Relaxed structures: amorphous SiO2/HfO2 with an oxide layer of 75% Ga and 25% Sr

Each slab has the added oxide between SiO2 below and HfO2 above. Learned potentials melted, quenched and relaxed it. DFT then relaxed only its middle, for up to 12 steps.

A slab (Ga6Hf24O107Si24Sr2), relaxed in r2SCAN:
163
Lattice="10.5 0 0 0 10.5 0 0 0 30" pbc="T T F"
O 4.485 0.013 5.396
O 4.401 7.62 5.458
O 4.502 2.638 5.942
O 2.312 8.982 6.036
Si 3.951 9.093 5.995
O 3.802 5.15 6.138
Si 5.057 1.201 6.393
O 6.688 1.162 6.558
Si 4.222 6.594 6.739
O 2.048 3.235 6.77
Si 3.596 3.694 6.786
O 0.42 6.954 7.173
Si 1.615 8.083 7.245
O 8.996 0.065 7.445
O 10.227 4.294 7.395
O 5.656 6.439 7.481
O 4.698 9.013 7.458
O 8.428 6.353 7.671
O 2.917 7.122 7.654
Si 7.608 0.792 7.874
O 4.47 0.941 7.91
Si 0.862 3.185 7.87
Si 9.959 5.845 7.912
O 0.916 9.347 8.046
O 0.477 1.61 8.053
Si 10.395 0.1 8.307
O 4.059 3.789 8.334
Si 6.963 6.134 8.374
Si 5.059 10.08 8.606
O 8.03 2.126 8.745
O 6.933 4.547 8.664
O 6.671 10.283 8.773
O 1.39 3.783 9.297
Si 7.292 3.264 9.59
O 10.273 6.018 9.551
Si 4.411 3.423 9.848
O 6.922 6.998 9.765
O 10.066 0.235 9.901
O 4.436 9.553 9.998
O 5.838 2.675 10.063
O 4.613 4.914 10.502
O 1.936 9.858 10.463
O 3.208 2.598 10.602
O 2.891 7.395 10.701
O 10.215 8.411 10.676
Si 1.758 3.364 10.781
O 8.358 3.576 10.772
Si 3.223 9.004 10.929
Si 10.153 6.846 10.957
Si 0.396 9.841 10.958
Si 7.251 7.163 11.362
O 0.42 2.783 11.493
O 2.144 4.725 11.497
O 8.733 6.527 11.65
Si 2.399 6.278 11.784
Si 9.354 3.012 11.934
Si 4.946 5.226 12.036
O 7.125 8.63 11.954
O 0.823 6.636 12.126
O 6.236 6.185 12.21
O 3.394 9.201 12.511
O 0.468 10.276 12.515
O 8.809 1.622 12.617
O 5.312 3.888 12.842
O 3.717 6.077 12.767
O 5.875 0.604 13.117
O 9.15 4.014 13.234
O 3.107 1.625 13.315
Ga 6.773 9.59 13.462
Hf 4.951 2.155 13.802
Ga 9.852 0.37 13.87
Hf 2.621 10.375 13.912
Ga 8.457 2.61 14.28
O 8.24 10.223 14.511
Sr 5.773 5.728 14.863
Sr 10.155 5.653 14.912
O 9.995 1.902 14.978
O 6.483 8.377 14.978
O 0.814 10.126 15.044
O 6.84 2.41 15.068
O 1.592 7.623 15.111
O 4.114 10.252 15.129
O 9.574 8.089 15.224
O 4.282 3.43 15.307
O 4.209 7.216 15.758
Si 0.505 8.647 15.753
O 2.082 4.801 15.869
O 7.935 5.454 15.944
Ga 8.052 8.893 15.943
O 2.166 1.953 16.131
Si 2.923 3.386 16.151
Ga 2.6 6.597 16.25
Hf 4.897 8.935 16.447
Hf 6.962 1.466 16.911
Hf 0.231 1.625 17.032
O 6.58 10.009 17.023
O 0.095 6.268 17.19
O 8.846 0.932 17.256
O 0.075 3.508 17.275
O 0.597 8.929 17.323
Si 7.396 5.147 17.401
O 5.733 5.275 17.425
O 5.032 1.868 17.53
O 7.445 3.472 17.664
O 8.404 8.446 17.747
O 3.418 9.797 17.662
O 3.157 3.611 17.789
O 2.538 6.627 18.097
Hf 1.24 4.828 18.208
O 5.066 7.97 18.365
Hf 3.289 1.115 18.524
Hf 5.135 3.681 18.574
Hf 10.139 7.605 18.62
O 1.359 1.236 18.7
O 7.726 5.989 18.739
O 7.025 1.223 19.145
Hf 3.093 8.356 19.184
Hf 7.702 9.777 19.166
Ga 8.014 2.807 19.359
O 0.146 5.738 19.57
O 9.673 2.544 19.671
Hf 5.918 6.646 19.654
O 4.407 5.126 19.791
O 9.48 9.872 19.812
O 1.701 3.688 19.948
O 1.218 8.355 19.88
O 4.279 2.362 20.111
O 6.586 3.648 20.093
O 3.408 10.378 20.165
O 6.955 8.325 20.351
O 9.461 7.48 20.723
O 3.926 7.65 20.869
Hf 0.498 2.421 21.055
Hf 3.282 4.084 21.231
Hf 5.966 2.201 21.507
Hf 0.187 5.892 21.549
O 6.511 6.121 21.538
Hf 0.031 9.235 21.488
O 6.754 0.233 21.653
O 2.21 5.603 21.798
Hf 3.113 0.512 22.033
O 10.303 3.937 22.079
Hf 7.976 7.555 22.114
O 10.262 0.769 22.176
O 2.361 2.44 22.205
O 4.995 4.064 22.307
O 1.828 9.567 22.337
O 7.783 2.644 22.371
O 0.741 7.478 22.584
Hf 2.833 7.636 22.588
O 8.918 9.235 22.732
O 9.039 5.977 22.82
O 4.829 1.255 22.857
Hf 8.551 0.893 23.291
Hf 5.637 5.777 23.33
O 3.949 9.368 23.288
Hf 5.869 9.82 23.27
O 6.435 7.848 23.441
Hf 8.675 4.02 23.505
O 3.882 6.509 23.832
O 7.021 4.779 24.304
O 9.274 2.364 24.41
O 7.109 0.201 24.461

A slab (Ga6Hf24O107Si24Sr2), relaxed in r2SCAN:
163
Lattice="10.5 0 0 0 10.5 0 0 0 29" pbc="T T F"
O 0.985 2.749 5.39
O 1.237 5.369 5.517
O 4.037 5.784 5.588
O 2.299 7.861 5.742
O 2.121 0.061 5.764
O 10.129 0.573 5.765
O 9.185 4.072 5.973
Si 1.067 1.28 6.099
Si 0.334 4.105 6.087
O 6.572 4.59 6.076
Si 2.515 6.272 6.065
O 6.233 7.219 6.136
O 8.583 8.67 6.069
O 7.373 2.01 6.152
Si 5.492 5.781 6.402
Si 7.741 3.559 6.603
Si 1.964 9.177 6.639
O 6.373 9.893 6.609
Si 9.562 9.841 6.677
Si 7.108 8.425 6.768
Si 7.122 0.737 7.167
O 0.416 9.106 7.189
O 8.574 0.166 7.694
O 1.441 1.63 7.668
O 0.587 4.054 7.688
O 2.531 6.176 7.682
O 5.068 5.57 7.962
O 2.905 9.26 7.965
O 3.155 3.699 8.232
O 7.752 3.458 8.259
O 7.347 8.009 8.328
O 6.284 1.317 8.424
Si 1.657 3.068 8.404
Si 3.575 5.255 8.517
Si 7.026 2.5 9.376
Si 2.579 9.276 9.572
Si 7.736 8.048 9.858
O 2.21 0.281 9.968
O 1.458 2.774 10.005
O 5.746 3.35 10.015
O 3.304 5.728 10.004
O 1.276 8.416 10.041
O 9.303 7.642 10.1
O 8.074 2.112 10.487
O 3.809 8.744 10.516
O 7.523 9.539 10.517
O 6.816 7.024 10.726
Si 2.251 1.608 10.848
Si 10.494 8.287 11.001
O 3.809 1.921 11.1
Si 4.929 3.073 11.363
Si 3.008 5.442 11.54
O 9.896 9.691 11.637
O 1.465 5 11.864
Si 8.278 9.706 11.946
O 4.059 4.321 11.97
Si 3.844 8.31 12.092
O 1.521 1.406 12.291
Sr 9.44 2.559 12.326
O 3.225 6.822 12.338
Si 6.737 7.307 12.329
O 0.385 7.384 12.301
O 5.886 2.675 12.578
O 5.367 8.126 12.64
O 7.953 8.313 12.74
O 7.842 0.46 12.868
Si 0.566 5.892 12.903
O 9.574 5.237 12.999
O 2.947 9.27 13.024
O 6.972 5.911 13.11
Ga 2.46 0.454 13.547
Si 8.248 5.387 14.002
Ga 5.091 2.588 14.166
O 1.355 5.872 14.326
O 3.931 1.19 14.417
Si 7.823 0.644 14.521
O 8.092 3.904 14.579
O 9.342 1.206 14.702
O 1.021 3.064 14.789
O 4.064 3.95 14.944
O 6.681 1.776 14.993
Ga 2.192 4.358 15.159
O 8.421 6.467 15.193
O 7.413 9.76 15.2
O 1.676 0.181 15.26
Sr 2.276 7.814 15.525
Ga 0.38 1.601 15.662
O 4.196 9.173 15.85
Ga 5.984 9.399 16.213
Hf 3.512 0.531 16.374
Hf 7.504 3.117 16.447
O 6.142 4.792 16.402
O 2.753 5.362 16.728
Ga 4.365 4.191 16.88
Hf 7.584 6.208 16.957
O 3.377 2.495 17.054
O 5.493 0.463 17.15
O 8.512 1.683 17.253
O 6.512 8.008 17.312
O 8.723 4.471 17.355
O 0.608 1.749 17.468
O 2.329 7.755 18.044
O 6.141 2.847 18.125
O 2.653 0.221 18.218
O 9.225 6.688 18.162
O 9.257 9.677 18.216
O 6.35 5.901 18.724
Hf 9.518 1.005 18.776
Hf 2.209 2.342 18.766
O 1.14 4.206 18.835
O 4.009 4.455 18.845
Hf 2.487 5.86 18.834
Hf 5.805 0.921 19.076
Hf 9.71 4.957 19.158
Hf 5.909 7.815 19.26
O 4.894 9.543 19.309
Hf 9.691 8.226 19.416
Hf 2.689 9.146 19.453
Hf 6.088 4.189 19.628
O 7.679 1.254 19.794
O 4.202 1.848 19.819
O 0.614 6.555 19.804
O 4.047 7.07 19.831
O 0.67 1.683 19.882
O 8.027 4.114 19.857
O 0.823 9.228 19.929
O 7.754 7.822 19.994
O 5.99 0.226 21.449
O 9.491 0.225 21.445
O 5.988 5.479 21.449
O 2.481 0.222 21.452
O 2.478 5.474 21.453
O 9.485 5.478 21.456
O 5.986 2.75 21.642
O 9.484 2.753 21.643
O 2.493 7.999 21.648
O 5.993 8.002 21.64
O 9.496 8 21.648
O 2.483 2.746 21.651
Hf 0.732 1.632 21.934
Hf 4.236 1.635 21.937
Hf 7.737 1.634 21.93
Hf 0.742 6.883 21.942
Hf 4.242 6.886 21.935
Hf 7.742 6.885 21.936
Hf 2.484 4.218 23.037
Hf 5.987 4.219 23.031
Hf 9.485 4.218 23.037
Hf 2.494 9.468 23.037
Hf 5.995 9.467 23.032
Hf 9.495 9.471 23.032
O 0.737 0.257 23.406
O 4.239 0.259 23.405
O 7.746 0.259 23.4
O 0.736 5.507 23.413
O 4.235 5.509 23.403
O 7.733 5.511 23.409
O 0.73 3.066 23.463
O 4.238 3.07 23.462
O 7.734 3.068 23.459
O 0.747 8.315 23.469
O 4.248 8.318 23.463
O 7.742 8.318 23.461

A slab (Ga6Hf24O107Si24Sr2), relaxed in r2SCAN:
163
Lattice="10.5 0 0 0 10.5 0 0 0 29" pbc="T T F"
O 5.09 1.649 5.423
O 2.459 2.173 5.439
O 3.092 10.142 5.406
O 7.808 2.2 5.688
O 2.63 7.328 5.713
Si 3.602 1.123 5.909
O 6.095 4.151 5.95
O 10.441 2.784 6.003
Si 6.279 2.517 6.14
O 2.141 4.635 6.097
O 9.418 0.23 6.167
O 0.182 6.115 6.159
Si 1.507 3.139 6.335
Si 3.26 8.761 6.256
Si 9.194 1.832 6.465
Si 1.749 6.162 6.489
O 4.846 8.746 6.48
O 8.343 5.433 6.596
O 9.32 8.074 6.723
Si 6.777 5.261 6.94
O 6.265 6.781 6.895
O 7.219 9.412 7.018
Si 9.443 6.507 7.095
Si 8.832 9.543 7.119
Si 6.088 8.315 7.386
O 3.617 1.126 7.539
O 6.202 2.205 7.739
O 2.619 8.9 7.734
O 1.699 2.822 7.93
O 8.988 1.961 8.089
O 1.749 6.509 8.096
O 6.53 4.688 8.44
Si 3.077 2.262 8.567
O 9.324 9.931 8.618
O 4.138 3.494 8.667
O 9.465 6.393 8.726
Si 5.746 3.326 8.817
Si 2.61 7.685 8.808
O 5.972 8.357 9.018
O 3.969 6.852 9.122
Si 9.113 0.882 9.325
O 3.012 1.534 9.96
Si 5.161 7.412 10.043
O 7.724 0.803 10.174
O 10.376 1.232 10.276
O 6.102 3.055 10.337
Si 9.601 6.362 10.348
O 2.199 8.326 10.268
O 5.951 6.155 10.64
O 8.968 7.846 10.82
O 0.52 6.052 10.913
O 5.113 0.507 11.046
O 8.442 5.298 10.982
O 4.566 8.188 11.312
Si 6.685 0.437 11.366
Si 3.462 1.174 11.484
Si 7.059 5.703 11.697
Si 3.036 8.633 11.652
Si 0.323 1.793 11.757
Sr 1.991 4.513 11.839
Si 5.792 2.95 11.898
O 10.411 3.316 11.993
O 1.921 1.807 12.066
O 7.256 9.565 12.058
O 3.018 10.182 12.062
O 4.244 2.575 12.209
Si 8.245 8.284 12.178
O 6.793 1.751 12.441
O 6.439 4.368 12.495
O 7.415 6.952 12.707
O 9.802 0.928 12.771
O 2.535 7.812 12.986
Sr 8.582 3.164 13.386
O 9.387 8.585 13.358
O 3.147 5.359 13.787
Si 3.361 6.877 14.09
O 4.843 7.625 14.147
Ga 10.231 10.287 14.074
O 1.208 0.621 14.645
Ga 9.32 7.716 15.036
O 5.666 0.016 15.198
O 0.263 6.621 15.337
O 6.993 2.865 15.367
O 9.61 3.458 15.553
O 9.482 9.533 15.63
Ga 2.49 0.964 15.731
O 7.894 6.839 15.71
Hf 4.915 8.797 15.674
Ga 5.652 1.716 15.815
O 3.076 7.185 15.778
Ga 10.375 5.013 15.968
O 3.765 2.252 16.205
O 3.257 9.859 16.275
Hf 8.158 3.111 16.988
O 9.275 1.365 17.309
O 5.977 8.106 17.29
Ga 8.947 10.072 17.3
O 1.257 4.763 17.353
O 9.167 5.092 17.439
O 6.564 1.592 17.49
Hf 2.354 6.624 17.539
O 1.715 1.295 17.627
O 6.678 4.679 17.632
Hf 7.67 6.568 17.615
O 1.085 8.32 17.733
Hf 2.742 3.229 17.891
O 8.663 8.336 17.886
O 3.701 5.113 18.123
Hf 2.542 9.751 18.182
O 3.532 7.945 18.584
O 4.323 10.341 18.888
O 4.264 2.809 19.026
Hf 0.06 1.441 19.065
O 9.408 3.105 19.103
O 9.586 10.172 19.143
Hf 5.711 1.313 19.227
Hf 5.446 4.634 19.159
Hf 10.374 4.871 19.184
Hf 5.41 8.507 19.179
Hf 10.236 8.188 19.267
O 1.471 3.152 19.544
O 1.27 6.488 19.547
O 9.141 6.483 19.466
O 6.281 6.598 19.512
O 6.686 10.035 19.699
O 1.459 10.198 19.749
O 6.656 3.089 19.768
O 0.194 1.345 21.311
O 5.444 1.339 21.322
O 0.19 4.84 21.311
O 5.439 4.834 21.324
O 0.192 8.342 21.312
O 5.441 8.33 21.324
O 2.723 1.339 21.506
O 7.972 1.337 21.516
O 2.719 4.843 21.509
O 7.966 4.835 21.524
O 2.721 8.342 21.508
O 7.97 8.337 21.519
Hf 1.606 3.091 21.79
Hf 6.855 3.085 21.811
Hf 1.605 6.591 21.792
Hf 6.855 6.586 21.81
Hf 1.606 10.091 21.792
Hf 6.858 10.087 21.806
Hf 4.189 1.338 22.903
Hf 9.447 1.338 22.901
Hf 4.188 4.839 22.905
Hf 9.447 4.836 22.903
Hf 4.188 8.338 22.905
Hf 9.445 8.338 22.902
O 0.242 3.091 23.268
O 3.043 3.09 23.319
O 5.485 3.085 23.283
O 8.3 3.084 23.336
O 0.241 6.589 23.269
O 3.042 6.592 23.324
O 5.486 6.583 23.283
O 8.301 6.589 23.332
O 0.24 10.093 23.267
O 3.042 10.089 23.327
O 5.484 10.087 23.274
O 8.299 10.089 23.333

A slab (Ga6Hf24O107Si24Sr2), relaxed in r2SCAN:
163
Lattice="10.5 0 0 0 10.5 0 0 0 29" pbc="T T F"
O 4.387 8.602 5.355
O 2.157 7.042 5.495
O 7.006 9.18 5.52
O 1.742 9.541 5.573
O 4.971 0.527 5.765
O 9.665 8.575 5.782
Si 2.89 8.423 5.93
Si 5.517 9.542 6.072
O 5.868 2.868 6.21
O 2.182 4.626 6.234
O 10.315 5.756 6.175
O 10.125 0.453 6.303
O 7.888 6.806 6.279
O 8.047 4.34 6.379
Si 8.16 8.385 6.354
Si 0.329 9.527 6.393
O 3.144 2.26 6.518
Si 1.388 6 6.472
Si 4.702 1.822 6.676
O 0.4 2.81 6.693
Si 8.85 5.644 6.843
Si 1.938 3.24 6.997
Si 7.188 3.207 7.101
Si 9.874 1.693 7.274
O 8.286 2.009 7.257
O 3.113 8.473 7.547
O 5.635 9.435 7.685
O 8.072 8.752 7.948
O 0.643 9.047 7.93
O 1.496 6.551 8.004
O 4.987 1.571 8.269
O 8.966 5.626 8.467
Si 1.843 8.073 8.472
O 1.97 3.516 8.582
O 6.578 3.609 8.571
O 10.328 1.296 8.759
Si 6.776 9.222 8.812
Si 5.462 2.7 9.335
O 7.719 10.133 9.848
O 4.11 3.337 9.915
O 6.892 6.066 9.889
Si 2.511 3.12 10.046
Si 8.528 6.155 9.954
O 2.146 8.217 10.029
O 5.969 8.396 9.955
O 9.046 7.732 10.24
Si 0.231 1.253 10.309
O 1.848 1.654 10.407
O 6.125 2.086 10.644
O 4.225 6.645 10.65
Si 5.833 6.965 10.718
Si 8.912 9.325 10.656
O 10.294 10.202 10.714
O 9.937 2.334 11.148
O 2.181 4.176 11.214
O 9.081 5.279 11.185
Si 3.028 7.583 11.232
Ga 9.582 3.783 12.137
O 1.993 6.672 12.108
O 3.631 8.777 12.134
Si 5.754 1.794 12.169
O 6.276 6.827 12.241
O 8.438 9.204 12.231
O 4.516 0.763 12.398
Si 1.998 5.073 12.538
O 7.134 1.078 12.6
O 0.501 4.706 13.038
O 5.54 3.12 13.071
Si 4.42 9.796 13.118
Si 7.421 10.087 13.114
O 6.002 9.306 13.268
O 8.913 3.111 13.682
Sr 10.041 6.97 13.718
O 2.985 4.934 13.799
Ga 6.282 6.745 14
O 8.138 10.478 14.508
Si 5.783 3.523 14.632
O 3.791 9.802 14.587
O 6.537 4.982 14.698
Ga 8.251 1.854 14.778
O 7.8 7.306 14.828
O 4.825 7.167 15.103
O 10.122 8.853 15.134
Sr 0.492 3.488 15.264
O 6.523 2.265 15.395
O 9.616 5.375 15.521
O 4.493 3.64 15.596
Hf 3.722 5.57 15.647
Ga 4.69 8.945 15.934
Hf 8.163 8.985 16.039
O 2.028 6.384 16.129
O 9.334 2.034 16.201
O 6.319 9.569 16.268
Ga 0.483 9.887 16.306
O 1.532 0.852 16.435
Hf 8.041 5.654 16.477
O 6.832 4.219 17.298
O 7.857 7.489 17.408
O 9.222 10.032 17.405
Hf 5.641 2.373 17.522
O 3.81 8.621 17.532
O 0.969 8.659 17.642
O 0.809 3.459 17.66
O 4.009 5.766 17.72
Ga 9.038 1.361 17.873
O 3.664 3.01 17.87
Hf 2.367 7.199 17.958
Hf 1.952 1.839 18.13
O 4.87 0.669 18.205
O 9.122 5.276 18.347
O 7.425 1.987 18.429
O 0.054 1.061 18.897
O 1.917 5.716 19.24
Hf 7.53 4.12 19.26
Hf 3.724 4.433 19.283
Hf 0.29 4.456 19.254
Hf 7.444 7.679 19.346
Hf 4.068 9.73 19.276
O 2.337 0.304 19.358
O 6.698 5.943 19.433
Hf 0.492 9.633 19.378
O 5.553 3.392 19.6
O 2.301 8.371 19.801
O 9.333 8.388 19.844
O 5.726 8.573 19.796
O 2.137 3.22 19.867
O 9.278 3.259 19.907
O 0.484 4.449 21.483
O 7.486 4.447 21.483
O 3.985 4.45 21.484
O 0.492 9.7 21.479
O 3.991 9.695 21.479
O 7.486 9.699 21.482
O 0.485 1.924 21.677
O 3.988 1.922 21.67
O 7.483 1.921 21.674
O 0.482 7.173 21.678
O 3.985 7.17 21.68
O 7.49 7.169 21.672
Hf 2.236 3.039 21.963
Hf 5.734 3.041 21.965
Hf 9.234 3.039 21.965
Hf 2.235 8.287 21.962
Hf 5.738 8.287 21.964
Hf 9.235 8.289 21.962
Hf 0.487 0.451 23.063
Hf 3.988 0.451 23.061
Hf 7.484 0.453 23.066
Hf 0.481 5.701 23.068
Hf 3.982 5.701 23.07
Hf 7.486 5.703 23.067
O 2.233 4.405 23.439
O 5.732 4.409 23.44
O 9.233 4.409 23.438
O 2.24 9.656 23.434
O 5.739 9.658 23.436
O 9.239 9.662 23.431
O 2.239 1.597 23.486
O 5.733 1.602 23.493
O 9.233 1.602 23.492
O 2.229 6.848 23.492
O 5.738 6.85 23.491
O 9.231 6.853 23.498

A slab (Ga6Hf24O107Si24Sr2), relaxed in r2SCAN:
163
Lattice="10.5 0 0 0 10.5 0 0 0 29" pbc="T T F"
O 1.002 2.716 5.439
O 2.104 0.169 5.501
O 2.278 7.878 5.46
O 9.487 4.816 5.556
O 1.642 5.239 5.567
O 3.65 2.209 5.704
O 10.461 9.365 5.763
Si 0.465 4.179 5.981
Si 1.547 9.244 6.042
Si 2.14 1.703 6.053
O 4.192 6.049 6.146
O 9.032 7.354 6.146
O 7.857 9.764 6.109
O 6.905 5.936 6.204
Si 2.596 6.413 6.165
O 5.622 3.816 6.303
Si 8.516 5.862 6.417
O 6.033 1.217 6.475
Si 9.152 8.893 6.575
Si 4.952 2.414 6.651
Si 5.515 5.344 6.818
Si 6.982 0.121 7.178
O 0.287 3.91 7.571
O 1.738 9.137 7.646
O 2.01 1.713 7.689
O 2.138 6.531 7.72
O 8.753 5.523 7.981
O 6.092 9.52 8.008
O 8.085 0.843 8.161
O 4.447 2.524 8.202
O 9.304 9.105 8.21
O 5.449 5.414 8.454
Si 2.284 7.912 8.543
O 3.814 0.083 8.569
Si 3.244 1.565 8.732
Si 9.769 4.477 8.671
O 3.886 8.082 8.791
Si 4.805 9.402 8.979
Si 8.907 10.36 9.223
O 8.895 3.361 9.412
O 0.092 5.355 9.727
O 10.399 0.224 9.928
O 1.54 7.825 9.95
Si 5.363 5.224 10.119
O 2.873 1.833 10.238
O 5.322 9.548 10.466
O 6.694 4.386 10.562
O 7.997 10.276 10.557
Si 8.112 3.641 10.813
O 3.992 4.559 10.838
O 5.396 6.66 10.89
Si 0.165 5.056 11.303
O 7.878 2.19 11.39
O 1.406 4.019 11.442
Si 1.575 7.623 11.55
Si 0.28 10.466 11.474
O 9.197 4.478 11.743
Si 2.877 1.366 11.762
Si 7.947 0.713 12.04
Si 2.916 4.179 12.049
O 0.547 6.463 12.003
O 3.085 7.388 12.043
O 0.866 9.036 12.023
Si 5.232 9.887 12.02
O 1.326 1.034 12.104
O 3.795 0.139 12.204
Si 4.699 7.077 12.316
O 9.484 0.022 12.455
O 6.436 0.312 12.51
O 3.323 2.662 12.602
O 5.266 8.509 12.829
O 2.627 4.942 13.423
O 5.004 6.01 13.463
O 8.168 1.492 13.727
Ga 10.189 9.134 14.028
O 8.655 8.265 14.285
O 1.022 7.985 14.492
Ga 3.719 5.597 14.729
Ga 9.643 1.702 14.765
Sr 2.424 2.221 15.026
O 6.631 3.75 14.995
O 0.057 0.132 15.118
O 0.03 3.211 15.129
Hf 6.745 1.802 15.203
O 6.351 10.266 15.258
O 3.256 10.155 15.431
O 4.757 1.839 15.463
Ga 2.367 8.595 15.52
Ga 7.369 8.746 15.497
Ga 6.988 5.322 15.693
O 6.542 7.064 15.771
O 3.567 7.16 15.771
O 3.717 4.269 15.989
Sr 9.99 6.981 16.436
O 8.733 1.671 16.503
Hf 4.771 0.015 16.689
O 8.532 5.01 16.712
O 8.736 9.093 16.895
Hf 10.03 3.547 17.117
O 0.83 5.059 17.139
O 1.104 8.866 17.092
O 6.28 1.737 17.257
O 0.809 1.794 17.273
O 6.173 8.918 17.291
Hf 10.222 10.478 17.312
Hf 4.794 3.29 17.368
O 5.88 5.191 17.356
Hf 4.99 7.242 17.439
O 3.694 1.426 17.767
O 3.817 9.048 17.852
O 3.307 6.705 18.509
O 8.496 6.979 18.64
O 8.654 3.463 18.713
O 3.29 3.689 18.675
Hf 7.489 5.251 18.732
Hf 7.513 1.714 18.835
Hf 2.095 1.911 18.83
Hf 1.959 5.248 18.771
Hf 2.155 8.534 18.808
Hf 7.584 8.841 18.753
O 8.883 0.131 18.864
O 1.168 10.467 19.143
O 6.107 3.424 19.22
O 6.053 7.061 19.216
O 6.301 0.026 19.313
O 0.807 3.491 19.262
O 0.889 6.995 19.276
O 2.074 1.754 20.899
O 7.321 1.75 20.887
O 2.077 5.252 20.905
O 7.324 5.257 20.889
O 2.074 8.747 20.899
O 7.322 8.749 20.893
O 4.794 1.743 21.087
O 10.049 1.753 21.088
O 4.799 5.246 21.096
O 10.05 5.249 21.093
O 4.798 8.743 21.093
O 10.049 8.751 21.087
Hf 0.665 0 21.378
Hf 0.667 3.501 21.387
Hf 5.91 3.495 21.371
Hf 0.668 7 21.384
Hf 5.916 6.996 21.381
Hf 5.911 10.495 21.376
Hf 3.33 1.742 22.484
Hf 8.577 1.749 22.473
Hf 3.333 5.243 22.489
Hf 8.577 5.249 22.476
Hf 3.33 8.741 22.484
Hf 8.58 8.75 22.476
O 7.286 0.005 22.845
O 7.285 3.502 22.838
O 2.038 -0.001 22.85
O 9.727 0 22.901
O 2.038 3.494 22.862
O 4.481 3.489 22.906
O 9.725 3.498 22.908
O 2.038 7.002 22.861
O 4.481 6.991 22.911
O 7.287 7.001 22.855
O 9.727 7.002 22.902
O 4.481 10.492 22.909

A slab (Ga6Hf24O107Si24Sr2), relaxed in r2SCAN:
163
Lattice="10.5 0 0 0 10.5 0 0 0 29" pbc="T T F"
O 3.56 4.599 5.32
O 1.228 3.155 5.523
O 5.62 2.829 5.647
O 6.222 5.467 5.575
O 1.014 5.761 5.673
O 0.452 0.403 5.918
O 6.392 0.08 6.031
Si 5.069 4.354 5.967
Si 2.032 4.522 5.972
O 8.871 6.285 5.988
O 6.923 8.059 6.096
O 0.21 8.219 6.178
Si 7.275 6.494 6.33
Si 0.953 1.858 6.484
Si 10.4 6.647 6.475
Si 6.131 1.59 6.599
Si 7.186 9.444 6.91
Si 10.399 9.663 6.851
O 8.786 9.761 7.021
O 2.431 1.623 7.094
O 7.603 1.926 7.158
O 10.278 2.245 7.538
O 4.848 4.446 7.574
O 2.263 4.556 7.584
O 5.017 1.381 7.752
O 8.531 4.134 7.914
O 7.056 6.276 7.921
Si 8.781 2.547 8.046
O 0.083 6.417 8.085
Si 3.51 1.493 8.286
O 0.661 9.747 8.296
O 6.623 9.384 8.446
Si 3.548 4.322 8.543
Si 7.683 5.137 8.852
O 2.729 8.041 8.954
O 3.064 0.186 9.095
O 3.448 2.837 9.19
Si 1.965 9.497 9.215
O 8.681 2.262 9.636
Si 10.174 6.465 9.637
O 6.491 4.475 9.731
O 3.621 5.321 9.788
O 8.779 5.676 9.908
O 9.926 8.036 9.856
Si 6.294 9.237 10.017
O 4.889 8.526 10.36
Si 3.327 8.155 10.513
O 6.219 0.212 10.661
O 0.697 5.833 10.741
O 7.468 8.413 10.745
O 2.135 9.261 10.865
Si 9.041 8.493 11.133
Ga 8.846 3.05 11.263
Si 6.223 4.11 11.28
O 5.671 2.593 11.418
Si 3.594 5.443 11.398
O 9.516 10.007 11.441
O 3.276 7.006 11.65
O 0.001 3.484 11.796
Si 6.344 1.21 11.892
Si 0.827 4.822 12.018
O 5.078 5.06 11.96
O 7.987 1.523 12.147
O 7.611 4.195 12.088
O 2.438 4.575 12.125
O 9.402 7.399 12.221
Si 9.043 0.332 12.746
O 5.694 0.666 13.268
O 10.242 1.086 13.443
O 0.396 5.383 13.595
O 8.102 9.928 13.624
Ga 9.536 6.982 13.918
O 2.585 0.754 14.107
Ga 4.274 1.278 14.35
O 4.573 3.03 14.54
Sr 6.371 4.722 14.608
Hf 1.005 1.586 14.843
O 8.082 6.387 14.787
O 1.878 3.539 15.071
Si 0.611 4.59 15.12
Hf 6.879 10.473 15.124
O 7.652 2.069 15.249
O 9.972 8.158 15.201
O 9.924 3.464 15.286
O 6.5 8.583 15.332
O 4.968 0.469 15.896
Sr 1.703 8.566 15.94
Ga 3.642 3.677 15.96
Si 8.511 3.047 16.204
O 4.509 5.231 16.198
O 0.856 5.718 16.188
Hf 8.128 7.831 16.215
O 0.882 0.463 16.351
O 7.786 4.417 16.632
O 8.221 9.961 16.583
O 3.432 2.599 17.447
O 9.108 2.255 17.473
O 2.877 7.098 17.499
O 6.592 7.113 17.712
O 9.222 6.738 17.793
Hf 4.605 0.791 17.91
O 6.473 1.854 17.938
Hf 4.597 6.167 18.029
O 0.507 8.715 18.094
Hf 1.439 5.899 18.224
Ga 1.045 10.496 18.189
O 2.855 0.015 18.266
Hf 8.04 0.463 18.317
Ga 7.809 5.511 18.319
O 0.872 3.934 18.591
O 5.922 9.919 18.597
O 5.96 4.765 18.738
O 10.028 0.635 18.928
O 3.15 4.981 18.937
Hf 9.939 2.693 19.4
Hf 2.77 3.056 19.404
O 8.39 4.101 19.39
Hf 9.77 7.926 19.441
O 8.268 9.293 19.423
Hf 6.532 3.073 19.531
Hf 6.462 8.222 19.543
O 4.578 2.025 19.799
O 4.827 7.115 19.846
O 0.844 6.688 19.923
O 8.053 1.698 20.019
O 1.286 1.879 20.008
O 8.005 6.826 19.997
O 2.873 2.934 21.621
O 6.375 2.937 21.618
O 9.867 2.94 21.622
O 2.889 8.183 21.614
O 6.382 8.187 21.614
O 9.875 8.188 21.62
O 2.878 0.408 21.81
O 6.382 0.411 21.809
O 9.88 0.41 21.812
O 2.881 5.656 21.813
O 6.381 5.658 21.816
O 9.881 5.662 21.823
Hf 1.129 1.524 22.103
Hf 4.629 1.525 22.098
Hf 8.129 1.529 22.101
Hf 1.133 6.771 22.103
Hf 4.633 6.774 22.1
Hf 8.13 6.777 22.106
Hf 2.879 4.188 23.206
Hf 6.378 4.188 23.206
Hf 9.877 4.189 23.21
Hf 2.883 9.436 23.198
Hf 6.382 9.439 23.198
Hf 9.88 9.441 23.203
O 1.131 0.083 23.629
O 4.63 0.087 23.623
O 8.133 0.089 23.626
O 1.123 2.892 23.576
O 4.628 2.894 23.573
O 8.122 2.896 23.578
O 1.133 5.334 23.636
O 4.627 5.337 23.631
O 8.128 5.339 23.635
O 1.138 8.142 23.57
O 4.637 8.145 23.571
O 8.127 8.147 23.578
